Relaxed structures from a DFT study of an O vacancy near the interface of amorphous Al2O3 on bixbyite In2O3(001)

They can include metastable forms and reference structures, such as a clean host or a free molecule. Learned potentials proposed many of the starting structures, and made any amorphous part.

A reaction's end (Al44H2In48O137, charge +2), relaxed in r2SCAN:
231
Lattice="10.1571 0 0 0 10.1571 0 0 0 26.5713" pbc="T T T"
O 6.49 4.027 0.136
O 1.983 4.545 0.27
O 3.884 9.491 0.348
In 2.69 7.779 0.907
In 0.087 5 1.01
In 0.218 9.836 1.025
In 7.89 2.707 1.084
In 7.591 7.769 1.095
In 5.303 0.595 1.22
In 2.715 2.801 1.215
In 5.335 5.436 1.224
O 9.323 1.247 2.075
O 1.192 6.439 2.132
O 6.314 9.117 2.112
O 4.206 4.056 2.267
O 4.003 6.807 2.321
O 9.067 8.666 2.448
O 1.718 9.17 2.396
O 8.772 4.15 2.458
O 6.789 6.354 2.498
O 3.679 1.348 2.553
O 6.519 1.756 2.619
O 1.418 3.62 2.707
In 7.833 0.13 3.282
In 2.654 5.262 3.276
In 9.975 2.679 3.622
In 0.475 7.774 3.607
In 5.517 7.791 3.609
In 4.936 2.675 3.744
In 2.659 0.143 3.948
In 7.823 5.255 3.997
O 8.739 1.281 4.847
O 1.321 1.681 4.801
O 6.463 3.717 4.792
O 9.115 6.824 4.793
O 4.008 8.729 4.753
O 6.789 9.224 4.84
O 1.74 6.343 4.872
O 3.68 4.143 4.981
O 6.327 6.497 5.197
O 1.244 9.107 5.201
O 4.085 1.354 5.298
O 9.229 4.038 5.254
In 2.614 2.7 6.121
In 5.267 4.979 6.141
In 0.123 0.489 6.185
In 7.788 2.706 6.172
In 0.153 5.6 6.192
In 2.669 7.765 6.169
In 7.758 7.811 6.172
In 5.222 9.966 6.179
O 6.348 1.381 7.156
O 1.355 4.078 7.221
O 4.066 6.332 7.239
O 9.161 9.139 7.18
O 6.737 4.171 7.511
O 8.709 6.364 7.536
O 3.62 9.152 7.535
O 1.712 1.316 7.565
O 9.093 1.744 7.638
O 1.291 6.869 7.626
O 6.388 8.761 7.61
H 4.075 3.556 7.723
In 7.726 0.167 8.406
In 2.562 5.385 8.493
In 5.681 2.731 8.714
In 0.467 2.709 8.76
In 4.864 7.811 8.756
In 9.888 7.8 8.761
In 2.562 0.07 9.046
H 3.298 2.545 9.083
In 7.75 5.277 9.085
O 3.835 1.94 9.623
O 6.391 6.837 9.848
O 6.661 1.267 9.948
O 9.09 3.669 9.861
O 1.286 8.728 9.901
O 8.683 9.233 9.947
O 1.722 4.109 9.977
O 3.608 6.465 9.974
O 1.257 1.35 10.348
O 6.354 4.068 10.272
O 9.172 6.437 10.323
O 4.05 9.288 10.305
In 7.761 2.718 11.299
In 0.101 4.89 11.328
In 5.229 5.608 11.297
In 7.722 7.777 11.316
In 2.673 7.865 11.349
In 0.094 9.998 11.332
In 5.213 0.482 11.426
In 2.589 2.665 11.456
O 4.1 4.022 12.136
O 1.22 6.443 12.33
O 6.289 9.097 12.27
O 9.148 1.374 12.366
O 6.404 1.813 12.639
O 8.717 4.118 12.639
O 6.785 6.34 12.607
O 4.024 6.882 12.68
O 9.094 8.759 12.654
O 1.67 9.216 12.669
O 3.632 1.289 12.773
O 1.296 3.672 12.771
In 2.71 5.292 13.392
In 7.679 0.115 13.478
In 0.395 7.727 13.839
In 4.92 2.745 13.889
In 9.948 2.725 13.96
In 5.506 7.723 13.977
In 7.85 5.306 14.177
In 2.545 0.058 14.321
O 3.762 4.216 14.79
O 8.896 6.985 14.872
O 6.972 8.947 14.912
O 4.157 9.043 14.984
O 1.05 1.417 15.072
O 6.697 3.565 15.093
O 8.672 1.134 15.201
O 5.803 1.221 15.18
O 2.135 6.308 15.234
O 9.318 4.174 15.344
O 6.07 6.116 15.259
O 1.096 8.918 15.445
Al 7.237 1.997 15.801
Al 8.008 8.074 15.98
Al 4.781 0.126 16.091
Al 10.139 0.174 16.115
O 3.339 1.165 16.22
Al 6.045 4.734 16.301
Al 3.051 4.914 16.288
O 1.583 3.872 16.402
Al 1.918 2.101 16.736
Al 0.038 4.768 16.742
Al 1.682 7.286 16.694
O 9.137 9.069 16.939
O 4.62 4.078 17.104
O 0.11 6.503 17.193
O 7.482 4.861 17.405
O 7.064 7.58 17.364
O 0.64 1.082 17.535
O 7.291 2.059 17.554
O 2.855 6.111 17.634
O 5.58 9.887 17.579
O 1.47 8.503 18.023
O 9.772 3.928 18.332
Al 8.011 3.446 18.444
Al 7.603 6.307 18.422
Al 9.873 8.139 18.382
O 2.456 2.786 18.457
Al 4.178 3.203 18.569
Al 5.862 8.286 18.587
Al 6.508 0.808 18.72
O 4.146 7.992 18.971
Al 0.766 0.709 19.283
O 5.011 1.808 19.369
Al 1.107 3.588 19.372
Al 3.385 6.23 19.397
O 6.214 6.593 19.408
Al 2.605 8.718 19.357
O 8.915 6.949 19.458
O 6.824 9.405 19.6
O 9.751 9.539 19.615
O 6.932 3.917 19.726
O 4.297 4.572 19.654
O 2.468 0.272 19.76
O 7.724 1.458 20.018
O 0.316 2.193 20.181
O 1.899 4.861 20.291
O 2.111 7.316 20.29
Al 5.951 5.318 20.608
Al 8.243 9.841 20.66
Al 3.945 1.018 20.771
Al 6.505 2.571 20.918
O 4.299 6.269 21.215
Al 8.58 6.788 21.264
Al 3.696 4.25 21.426
O 3.114 2.483 21.512
Al 9.29 2.277 21.582
Al 1.672 6.172 21.64
O 5.553 1.226 21.727
O 7.319 5.683 21.745
O 5.458 3.948 21.793
O 7.911 8.378 21.796
O 3.752 9.502 21.77
O 9.177 0.545 22.017
O 10.065 6.121 22.009
O 7.778 2.955 22.103
Al 4.004 7.728 22.192
O 0.174 3.393 22.526
O 2.528 4.682 22.734
Al 1.856 2.861 22.827
O 1.506 0.98 22.945
O 2.413 7.359 22.857
Al 6.95 4.242 23.079
Al 2.949 0.003 23.198
Al 6.954 8.303 23.332
Al 0.02 0.081 23.39
Al 9.967 4.961 23.405
Al 5.744 1.194 23.471
O 5.232 7.745 23.491
O 0.127 8.576 23.944
O 6.911 10.028 23.974
O 4.122 0.932 24.123
O 6.184 2.733 24.164
O 8.443 4.673 24.172
O 6.129 5.39 24.173
O 7.96 7.383 24.428
Al 1.769 7.715 24.524
O 1.698 3.146 24.616
O 0.862 5.882 24.575
O 2.506 9.362 24.658
O 9.511 1.058 24.78
Al 4.848 6.385 24.877
Al 2.35 4.874 25.133
Al 7.504 5.805 25.242
O 4.133 4.612 25.35
Al 7.939 0.361 25.358
O 3.15 6.833 25.441
Al 9.464 7.777 25.373
Al 0.489 2.252 25.561
Al 5.29 3.287 25.566
Al 3.243 0.484 25.739
O 6.037 6.755 26.285
O 0.884 8.082 26.325
O 8.623 9.153 26.293
O 4.238 2.025 26.436
O 1.609 1.179 26.535
O 6.968 1.175 26.517
O 8.802 6.347 26.53
O 9.618 3.234 26.55

A reaction's end (Al44H2In48O137, charge +2), relaxed in r2SCAN:
231
Lattice="10.1571 0 0 0 10.1571 0 0 0 26.5713" pbc="T T T"
O 6.574 3.994 0.142
O 1.986 4.556 0.211
O 3.884 9.412 0.318
In 2.672 7.711 0.877
In 0.097 4.963 0.959
In 0.216 9.786 1.026
In 7.908 2.655 1.113
In 5.293 5.374 1.147
In 7.578 7.714 1.094
In 5.294 0.525 1.204
In 2.726 2.804 1.151
O 9.333 1.198 2.095
O 1.182 6.384 2.139
O 6.305 9.064 2.118
O 4.211 4.009 2.262
O 3.989 6.757 2.291
O 9.054 8.616 2.439
O 1.721 9.114 2.388
O 3.667 1.308 2.505
O 8.814 4.115 2.453
O 6.761 6.289 2.481
O 6.518 1.684 2.604
O 1.44 3.578 2.675
In 7.834 0.082 3.292
In 2.658 5.22 3.272
In 10.005 2.65 3.628
In 0.464 7.733 3.58
In 5.498 7.728 3.595
In 4.932 2.605 3.699
In 2.644 0.147 3.911
In 7.854 5.222 3.959
O 6.519 3.625 4.713
O 8.746 1.251 4.846
O 1.355 1.694 4.835
O 9.13 6.784 4.794
O 3.988 8.68 4.759
O 6.792 9.154 4.836
O 1.785 6.341 4.9
O 3.687 4.101 4.968
O 1.182 9.133 5.141
O 6.323 6.448 5.197
O 4.101 1.287 5.254
O 9.238 4.008 5.26
In 5.348 4.825 6.017
In 2.547 7.894 6.145
In 0.123 0.502 6.2
In 2.688 2.644 6.203
In 7.794 2.664 6.19
In 0.177 5.555 6.189
In 7.77 7.766 6.186
In 5.244 9.919 6.167
O 6.347 1.33 7.149
O 9.175 9.112 7.174
O 1.387 4.074 7.258
O 6.706 4.101 7.517
O 8.752 6.329 7.542
O 1.716 1.259 7.576
O 9.118 1.737 7.636
H 4.07 3.227 7.615
O 4.365 5.948 7.564
O 1.351 6.878 7.611
O 6.399 8.728 7.621
O 3.627 9.073 7.553
H 4.942 5.587 8.258
In 7.751 0.164 8.404
In 2.461 5.388 8.606
In 5.564 2.64 8.761
In 0.486 2.689 8.786
In 9.906 7.806 8.782
In 4.897 7.932 8.896
In 2.636 0.163 9.125
In 7.759 5.237 9.081
O 6.392 6.814 9.848
O 6.77 1.283 9.929
O 3.977 1.768 9.917
O 9.092 3.674 9.86
O 1.304 8.755 9.894
O 8.694 9.217 9.943
O 1.665 4.129 10.033
O 3.597 6.47 9.994
O 6.317 4.075 10.249
O 9.171 6.435 10.322
O 1.23 1.37 10.359
O 4.045 9.223 10.362
In 7.764 2.729 11.284
In 5.244 5.613 11.339
In 7.718 7.8 11.324
In 0.089 10.011 11.337
In 5.168 0.584 11.376
In 2.648 2.678 11.402
In 0.085 4.896 11.367
In 2.647 7.867 11.377
O 4.103 4.059 12.172
O 6.265 9.158 12.223
O 9.15 1.394 12.371
O 1.206 6.456 12.354
O 6.394 1.862 12.625
O 6.794 6.375 12.625
O 8.708 4.132 12.66
O 4.017 6.895 12.701
O 9.085 8.776 12.662
O 1.66 9.24 12.679
O 1.322 3.67 12.773
O 3.606 1.336 12.86
In 7.65 0.16 13.445
In 2.698 5.296 13.416
In 4.914 2.784 13.886
In 0.395 7.759 13.855
In 9.959 2.748 13.965
In 5.486 7.766 13.976
In 7.865 5.334 14.205
In 2.531 0.113 14.324
O 3.83 4.305 14.826
O 8.911 7.007 14.908
O 6.967 8.978 14.877
O 4.141 9.091 15.012
O 1.053 1.471 15.117
O 6.713 3.6 15.09
O 8.671 1.159 15.193
O 5.805 1.273 15.168
O 2.11 6.342 15.242
O 6.085 6.161 15.273
O 9.357 4.206 15.375
O 1.094 8.969 15.445
Al 7.247 2.031 15.797
Al 7.994 8.117 15.957
Al 4.765 0.206 16.079
Al 10.133 0.219 16.125
O 3.336 1.229 16.286
Al 6.022 4.751 16.284
Al 3.091 4.98 16.312
O 1.629 3.937 16.457
Al 1.724 7.352 16.693
Al 1.905 2.152 16.784
Al 0.071 4.811 16.78
O 9.12 9.1 16.931
O 4.63 4.101 17.154
O 0.175 6.544 17.25
O 7.041 7.635 17.345
O 7.482 4.892 17.384
O 5.643 9.988 17.521
O 0.608 1.131 17.562
O 7.324 2.11 17.552
O 3.03 6.253 17.598
O 1.445 8.588 17.991
Al 9.847 8.147 18.35
Al 8.027 3.501 18.442
O 9.794 3.989 18.393
Al 7.479 6.326 18.396
O 2.421 2.832 18.53
Al 5.872 8.43 18.484
Al 4.148 3.235 18.61
Al 6.527 0.874 18.71
O 4.186 8.221 18.943
O 5.961 6.515 19.24
Al 0.731 0.728 19.302
Al 3.787 6.422 19.309
Al 2.583 8.774 19.305
O 5 1.829 19.377
O 8.785 6.979 19.429
Al 1.099 3.603 19.495
O 6.832 9.433 19.568
O 9.738 9.529 19.631
O 6.905 3.939 19.707
O 4.207 4.595 19.713
O 2.429 0.297 19.785
O 7.705 1.472 20.016
O 2.187 7.263 20.109
O 0.278 2.194 20.226
Al 5.906 5.297 20.605
O 1.828 4.729 20.654
Al 8.22 9.88 20.658
Al 3.942 1.02 20.774
Al 6.509 2.579 20.916
O 4.38 6.354 21.199
Al 8.507 6.835 21.237
Al 1.552 6.328 21.444
O 3.104 2.441 21.54
Al 3.635 4.235 21.509
O 5.564 1.219 21.727
Al 9.336 2.299 21.666
O 7.259 5.731 21.697
O 5.451 3.938 21.785
O 7.861 8.415 21.791
O 3.744 9.487 21.766
O 9.153 0.557 22.039
O 10.002 6.177 21.953
O 7.803 3.001 22.08
Al 4.009 7.731 22.214
O 0.242 3.398 22.612
O 2.364 7.303 22.745
Al 1.928 2.809 22.942
O 1.483 0.941 22.955
Al 6.917 4.237 23.069
O 2.842 4.468 23.108
Al 2.933 10.142 23.183
Al 6.931 8.308 23.34
Al 0.002 0.045 23.392
Al 9.954 4.988 23.367
Al 5.721 1.181 23.472
O 5.214 7.755 23.525
O 0.118 8.535 23.925
O 6.888 10.02 23.986
O 4.098 0.907 24.118
O 8.425 4.691 24.124
O 6.174 2.722 24.157
O 6.101 5.379 24.16
O 7.947 7.375 24.413
O 0.883 5.844 24.507
Al 1.753 7.634 24.462
O 2.515 9.282 24.613
O 1.739 3.002 24.722
O 9.496 1.005 24.788
Al 4.865 6.391 24.892
Al 2.444 4.787 25.029
Al 7.496 5.789 25.227
O 3.152 6.773 25.344
Al 7.923 0.326 25.367
Al 9.454 7.755 25.366
Al 0.478 2.167 25.594
Al 5.35 3.227 25.619
O 4.236 4.61 25.613
Al 3.226 0.414 25.727
O 6.063 6.752 26.279
O 0.882 8.028 26.306
O 8.614 9.12 26.299
O 4.251 1.96 26.431
O 6.951 1.156 26.512
O 8.807 6.317 26.504
O 1.598 1.08 26.557
O 9.616 3.173 26.556

A reaction's end (Al44H2In48O137, charge +2), relaxed in r2SCAN:
231
Lattice="10.1571 0 0 0 10.1571 0 0 0 26.5713" pbc="T T T"
O 6.567 3.999 0.14
O 1.984 4.56 0.215
O 3.878 9.42 0.33
In 2.661 7.719 0.875
In 0.087 4.961 0.962
In 0.213 9.778 1.031
In 7.895 2.666 1.118
In 5.277 5.379 1.139
In 7.582 7.703 1.092
In 5.279 0.546 1.224
In 2.722 2.799 1.151
O 9.319 1.195 2.077
O 1.153 6.399 2.123
O 6.31 9.077 2.101
O 4.204 4.013 2.263
O 3.973 6.761 2.283
O 9.054 8.603 2.447
O 1.71 9.113 2.398
O 3.661 1.31 2.529
O 8.783 4.111 2.48
O 6.745 6.29 2.474
O 6.513 1.715 2.647
O 1.407 3.577 2.643
In 2.613 5.225 3.238
In 7.83 0.068 3.267
In 10.004 2.637 3.609
In 0.467 7.73 3.615
In 5.485 7.765 3.569
In 4.911 2.626 3.73
In 2.648 0.115 3.934
In 7.81 5.229 3.984
O 3.996 8.691 4.747
O 8.776 1.202 4.815
O 1.341 1.671 4.82
O 9.097 6.787 4.811
O 6.779 9.208 4.846
O 6.427 3.692 4.872
O 3.596 4.077 4.916
O 1.732 6.314 4.872
O 6.313 6.5 5.152
O 1.233 9.082 5.191
O 4.089 1.312 5.279
O 9.18 3.994 5.271
In 5.109 5.043 5.948
In 7.791 2.568 6.073
In 0.152 0.459 6.203
In 2.645 2.639 6.199
In 0.137 5.563 6.201
In 2.642 7.769 6.186
In 7.744 7.791 6.189
In 5.216 9.949 6.182
O 6.326 1.463 7.172
O 1.344 4.063 7.223
O 4.02 6.314 7.233
O 9.15 9.126 7.182
O 3.621 9.165 7.538
O 1.686 1.264 7.582
O 9.084 1.762 7.603
O 8.685 6.317 7.556
O 1.261 6.86 7.622
O 6.386 8.781 7.617
H 3.969 3.299 7.703
O 6.257 4.525 7.703
H 5.675 5.073 8.257
In 7.742 0.187 8.414
In 2.516 5.379 8.512
In 5.498 2.634 8.824
In 0.483 2.699 8.768
In 4.85 7.825 8.78
In 9.905 7.819 8.779
In 2.639 0.144 9.116
In 7.826 5.302 9.197
O 6.401 6.834 9.847
O 6.753 1.282 9.935
O 3.958 1.735 9.942
O 9.097 3.679 9.855
O 1.31 8.754 9.896
O 8.696 9.232 9.945
O 1.685 4.138 9.992
O 3.626 6.411 9.968
O 6.355 4.061 10.27
O 4.07 9.171 10.322
O 1.222 1.375 10.35
O 9.21 6.471 10.368
In 7.775 2.717 11.298
In 5.246 5.618 11.328
In 7.71 7.828 11.331
In 2.671 7.851 11.346
In 0.105 10.011 11.34
In 5.152 0.538 11.381
In 2.643 2.682 11.392
In 0.131 4.894 11.362
O 4.116 4.051 12.164
O 6.263 9.151 12.25
O 9.16 1.395 12.377
O 1.234 6.454 12.352
O 6.394 1.84 12.618
O 8.733 4.136 12.648
O 6.805 6.37 12.614
O 4.03 6.893 12.693
O 9.09 8.787 12.666
O 1.677 9.227 12.669
O 1.338 3.67 12.772
O 3.605 1.329 12.854
In 2.72 5.297 13.415
In 7.654 0.163 13.458
In 0.406 7.758 13.842
In 4.92 2.775 13.874
In 9.971 2.749 13.964
In 5.492 7.762 13.979
In 7.876 5.333 14.193
In 2.536 0.105 14.318
O 3.845 4.3 14.826
O 8.922 7.005 14.899
O 6.973 8.974 14.884
O 4.147 9.087 15.012
O 1.06 1.466 15.114
O 6.722 3.597 15.081
O 8.678 1.158 15.197
O 5.811 1.271 15.167
O 2.125 6.337 15.242
O 6.097 6.158 15.267
O 9.364 4.205 15.371
O 1.1 8.964 15.441
Al 7.252 2.031 15.798
Al 8.004 8.109 15.956
Al 4.77 0.203 16.078
Al 10.139 0.214 16.123
O 3.342 1.226 16.285
Al 6.028 4.746 16.276
Al 3.098 4.976 16.31
O 1.635 3.933 16.453
Al 1.729 7.349 16.69
Al 1.912 2.148 16.782
Al 0.077 4.808 16.777
O 9.127 9.095 16.929
O 4.638 4.1 17.154
O 0.18 6.54 17.247
O 7.047 7.631 17.344
O 7.486 4.888 17.381
O 5.646 9.986 17.522
O 0.613 1.128 17.56
O 7.326 2.109 17.552
O 3.033 6.249 17.599
O 1.449 8.585 17.989
Al 9.851 8.144 18.349
Al 8.029 3.5 18.442
O 9.798 3.986 18.39
Al 7.481 6.322 18.395
O 2.425 2.831 18.529
Al 5.877 8.427 18.483
Al 4.153 3.235 18.61
Al 6.529 0.873 18.71
O 4.189 8.22 18.942
O 5.964 6.514 19.239
Al 0.733 0.726 19.3
Al 3.788 6.421 19.309
Al 2.587 8.773 19.302
O 5.003 1.83 19.379
O 8.788 6.976 19.428
Al 1.102 3.601 19.493
O 6.836 9.432 19.567
O 9.741 9.527 19.631
O 6.907 3.939 19.706
O 4.208 4.594 19.714
O 2.432 0.296 19.783
O 7.707 1.471 20.016
O 2.189 7.263 20.108
O 0.28 2.192 20.224
Al 5.905 5.296 20.605
O 1.829 4.729 20.653
Al 8.223 9.879 20.658
Al 3.942 1.02 20.775
Al 6.508 2.578 20.915
O 4.382 6.356 21.198
Al 8.506 6.835 21.237
Al 1.552 6.328 21.442
O 3.102 2.439 21.543
Al 3.634 4.233 21.51
O 5.564 1.218 21.729
Al 9.334 2.3 21.662
O 7.259 5.731 21.697
O 5.45 3.937 21.785
O 7.86 8.416 21.791
O 3.741 9.491 21.768
O 9.152 0.558 22.04
O 10.002 6.178 21.952
O 7.801 3 22.08
Al 4.007 7.734 22.212
O 0.239 3.4 22.608
O 2.363 7.304 22.743
Al 1.923 2.811 22.945
O 1.478 0.945 22.963
Al 6.916 4.237 23.067
O 2.839 4.468 23.109
Al 2.93 10.147 23.185
Al 6.93 8.311 23.34
Al 10.152 0.051 23.397
Al 9.951 4.989 23.366
Al 5.719 1.181 23.474
O 5.212 7.757 23.524
O 0.115 8.539 23.923
O 6.885 10.021 23.994
O 4.095 0.911 24.121
O 8.422 4.691 24.122
O 6.174 2.721 24.16
O 6.096 5.378 24.157
O 7.946 7.374 24.41
O 0.877 5.849 24.507
Al 1.75 7.636 24.459
O 2.517 9.282 24.614
O 1.726 3.01 24.725
O 9.487 1.007 24.796
Al 4.862 6.395 24.887
Al 2.438 4.793 25.032
Al 7.492 5.789 25.224
O 3.148 6.774 25.341
Al 7.915 0.327 25.38
Al 9.451 7.754 25.362
Al 0.469 2.171 25.6
Al 5.345 3.232 25.617
O 4.231 4.613 25.611
Al 3.223 0.414 25.73
O 6.059 6.754 26.274
O 0.879 8.034 26.301
O 8.609 9.116 26.301
O 4.249 1.964 26.434
O 6.945 1.153 26.533
O 8.804 6.313 26.5
O 1.594 1.083 26.558
O 9.606 3.178 26.563

A reaction's end (Al44H2In48O137, charge +2), relaxed in r2SCAN:
231
Lattice="10.1571 0 0 0 10.1571 0 0 0 26.5713" pbc="T T T"
O 1.574 1.085 0.002
O 6.535 3.99 0.156
O 1.967 4.536 0.227
O 3.862 9.426 0.335
In 2.65 7.718 0.874
In 0.071 4.974 0.953
In 0.191 9.784 1.037
In 7.874 2.663 1.11
In 7.564 7.716 1.097
In 5.267 0.545 1.228
In 2.699 2.792 1.192
In 5.263 5.376 1.152
O 9.287 1.199 2.083
O 1.152 6.393 2.12
O 6.293 9.078 2.111
O 4.184 4.019 2.3
O 3.965 6.764 2.285
O 1.696 9.104 2.386
O 3.655 1.309 2.549
O 8.771 4.127 2.454
O 6.735 6.295 2.477
O 9.037 8.618 2.452
O 6.491 1.713 2.632
O 1.414 3.571 2.715
In 7.803 0.086 3.293
In 2.623 5.232 3.259
In 9.931 2.651 3.605
In 0.453 7.727 3.603
In 5.485 7.745 3.583
In 4.914 2.628 3.756
In 2.643 0.081 3.92
In 7.799 5.223 3.974
O 1.258 1.598 4.735
O 3.991 8.684 4.74
O 6.444 3.69 4.802
O 9.091 6.784 4.788
O 6.757 9.188 4.845
O 8.694 1.251 4.857
O 1.728 6.304 4.866
O 3.662 4.091 5.035
O 6.313 6.477 5.179
O 1.224 9.065 5.19
O 4.044 1.319 5.304
O 9.192 3.997 5.266
In 2.49 2.65 6.022
In 5.261 4.982 6.115
In 0.096 0.446 6.177
In 7.741 2.668 6.193
In 0.124 5.565 6.184
In 2.653 7.745 6.163
In 7.741 7.776 6.173
In 5.203 9.936 6.19
O 6.316 1.344 7.208
O 1.365 4.074 7.208
O 9.151 9.096 7.169
O 4.028 6.262 7.259
O 1.712 1.299 7.527
O 8.68 6.312 7.533
O 3.62 9.122 7.529
O 9.092 1.726 7.623
O 6.567 4.106 7.581
O 1.244 6.88 7.593
O 6.387 8.723 7.613
H 3.865 3.586 7.822
In 7.756 0.118 8.402
H 3.625 3.105 8.373
In 2.467 5.462 8.539
In 0.486 2.694 8.752
In 4.861 7.787 8.774
In 9.899 7.796 8.781
In 5.789 2.606 8.902
In 2.667 0.153 9.065
In 7.742 5.257 9.104
O 4.039 1.825 9.806
O 9.113 3.67 9.85
O 6.401 6.824 9.86
O 1.33 8.757 9.873
O 8.725 9.203 9.944
O 6.877 1.209 10.014
O 1.705 4.141 9.967
O 3.612 6.442 9.992
O 1.289 1.371 10.321
O 6.413 4.062 10.348
O 9.184 6.431 10.323
O 4.088 9.218 10.301
In 7.85 2.722 11.348
In 0.134 4.903 11.335
In 5.264 5.628 11.33
In 7.733 7.8 11.326
In 2.693 7.883 11.348
In 0.135 10.009 11.318
In 5.192 0.537 11.375
In 2.686 2.694 11.357
O 4.134 4.059 12.154
O 6.289 9.141 12.248
O 1.24 6.464 12.335
O 9.22 1.389 12.39
O 6.428 1.838 12.627
O 6.819 6.369 12.63
O 1.365 3.672 12.741
O 8.777 4.147 12.674
O 4.042 6.904 12.694
O 9.114 8.78 12.651
O 1.694 9.24 12.666
O 3.637 1.332 12.809
In 2.728 5.304 13.4
In 7.69 0.15 13.451
In 0.422 7.756 13.841
In 4.942 2.783 13.865
In 10.014 2.768 13.972
In 5.511 7.767 13.977
In 7.891 5.338 14.206
In 2.553 0.116 14.31
O 3.845 4.299 14.813
O 8.934 7.013 14.903
O 6.988 8.984 14.888
O 4.162 9.101 14.999
O 1.081 1.472 15.113
O 6.734 3.605 15.082
O 8.694 1.16 15.196
O 5.818 1.285 15.17
O 2.127 6.342 15.234
O 6.102 6.164 15.276
O 9.375 4.205 15.383
O 1.112 8.97 15.435
Al 7.268 2.034 15.794
Al 8.014 8.115 15.96
Al 4.781 0.211 16.075
Al 10.15 0.217 16.121
O 3.351 1.23 16.285
Al 6.037 4.749 16.28
Al 3.106 4.981 16.301
O 1.645 3.937 16.454
Al 1.736 7.352 16.688
Al 1.923 2.152 16.787
Al 0.088 4.81 16.788
O 9.14 9.099 16.931
O 4.641 4.103 17.148
O 0.189 6.543 17.251
O 7.056 7.638 17.348
O 7.492 4.893 17.386
O 5.651 9.99 17.521
O 0.621 1.132 17.559
O 7.335 2.113 17.551
O 3.041 6.255 17.591
O 1.455 8.589 17.988
Al 8.034 3.503 18.446
O 9.803 3.989 18.396
Al 7.485 6.327 18.399
Al 9.859 8.146 18.352
O 2.43 2.834 18.532
Al 5.88 8.432 18.483
Al 4.157 3.241 18.609
Al 6.533 0.879 18.709
O 4.192 8.224 18.943
O 5.965 6.518 19.239
Al 0.735 0.729 19.3
Al 3.791 6.426 19.308
Al 2.589 8.777 19.303
O 5.007 1.835 19.38
O 8.792 6.979 19.432
Al 1.106 3.601 19.499
O 6.838 9.438 19.568
O 9.743 9.53 19.632
O 6.907 3.942 19.708
O 4.208 4.6 19.713
O 2.434 0.299 19.782
O 7.709 1.477 20.019
O 2.189 7.267 20.109
O 0.279 2.193 20.226
Al 5.904 5.301 20.607
O 1.829 4.733 20.656
Al 8.223 9.881 20.659
Al 3.938 1.024 20.776
Al 6.503 2.582 20.917
O 4.38 6.362 21.198
Al 8.504 6.838 21.241
Al 1.549 6.332 21.445
O 3.096 2.442 21.54
Al 3.629 4.235 21.512
O 5.557 1.222 21.731
Al 9.325 2.301 21.661
O 7.256 5.734 21.699
O 5.445 3.941 21.785
O 7.855 8.419 21.791
O 3.735 9.493 21.773
O 9.148 0.56 22.04
O 10 6.18 21.956
O 7.792 3 22.087
Al 4 7.736 22.215
O 0.231 3.402 22.606
O 2.358 7.304 22.75
Al 1.916 2.811 22.944
O 1.474 0.946 22.96
Al 6.905 4.239 23.074
O 2.834 4.464 23.112
Al 2.924 10.148 23.191
Al 6.918 8.318 23.337
Al 10.148 0.053 23.399
Al 9.945 4.989 23.369
Al 5.709 1.188 23.477
O 5.202 7.762 23.529
O 0.106 8.539 23.923
O 6.877 10.028 23.987
O 4.087 0.915 24.129
O 8.412 4.7 24.126
O 6.156 2.729 24.165
O 6.085 5.385 24.159
O 7.934 7.386 24.41
O 0.875 5.84 24.514
Al 1.74 7.638 24.466
O 2.502 9.289 24.62
O 1.716 3.004 24.724
O 9.479 1.01 24.796
Al 4.848 6.395 24.895
Al 2.425 4.78 25.041
Al 7.48 5.806 25.22
Al 7.903 0.333 25.375
O 3.137 6.782 25.356
Al 9.438 7.767 25.365
Al 0.459 2.174 25.606
Al 5.321 3.228 25.625
O 4.215 4.617 25.614
Al 3.207 0.422 25.738
O 6.048 6.752 26.279
O 0.863 8.035 26.301
O 8.595 9.125 26.303
O 4.221 1.969 26.448
O 6.923 1.157 26.519
O 8.789 6.324 26.5
O 9.591 3.18 26.564
